Relaxed surfaces of NiSn (Cmcm)

Miller indices refer to the conventional cell with roughly a = 3.2 Å, b = 10.1 Å, c = 4.0 Å. A slab's termination, or an adsorbate's site, needn't be the most stable one. Unless it was free, the lattice is the bulk crystal's, which may come from another functional.

A (241) slab (18 Ni and 18 Sn atoms), relaxed in r2SCAN:
36
Lattice="6.4449 0 0 -2.3883 7.6736 0 0 0 25.8543" pbc="T T F"
Sn 0.225 7.185 7.478
Sn 5.818 0.276 7.73
Sn 3.86 4.228 8.333
Ni 3.63 1.667 8.398
Ni -0.641 2.671 8.532
Ni 2.431 6.052 8.98
Sn 0.369 4.789 9.384
Ni -1.549 6.62 9.594
Sn 1.34 1.654 9.723
Ni 0.8 7.604 10.05
Sn 4.607 2.052 10.746
Ni 2.527 3.884 10.737
Ni 4.852 4.638 11.137
Sn 2.856 6.488 11.363
Ni 0.086 1.014 12.131
Sn -0.387 6.772 12.105
Ni 2.452 1.774 12.164
Sn 0.499 3.67 12.485
Sn 3.557 4.004 13.369
Sn 4.444 0.901 13.75
Ni 1.604 5.899 13.69
Ni 3.971 6.66 13.723
Sn 1.2 1.185 14.491
Ni -0.796 3.035 14.717
Ni 1.53 3.79 15.117
Sn -0.55 5.622 15.109
Ni 3.256 0.069 15.804
Sn 2.717 6.019 16.131
Ni 5.606 1.054 16.26
Sn 3.688 2.885 16.47
Ni 1.626 1.622 16.874
Ni 4.697 5.003 17.322
Sn 0.197 3.446 17.521
Ni 0.426 6.007 17.456
Sn -1.761 7.397 18.124
Sn 3.831 0.489 18.377
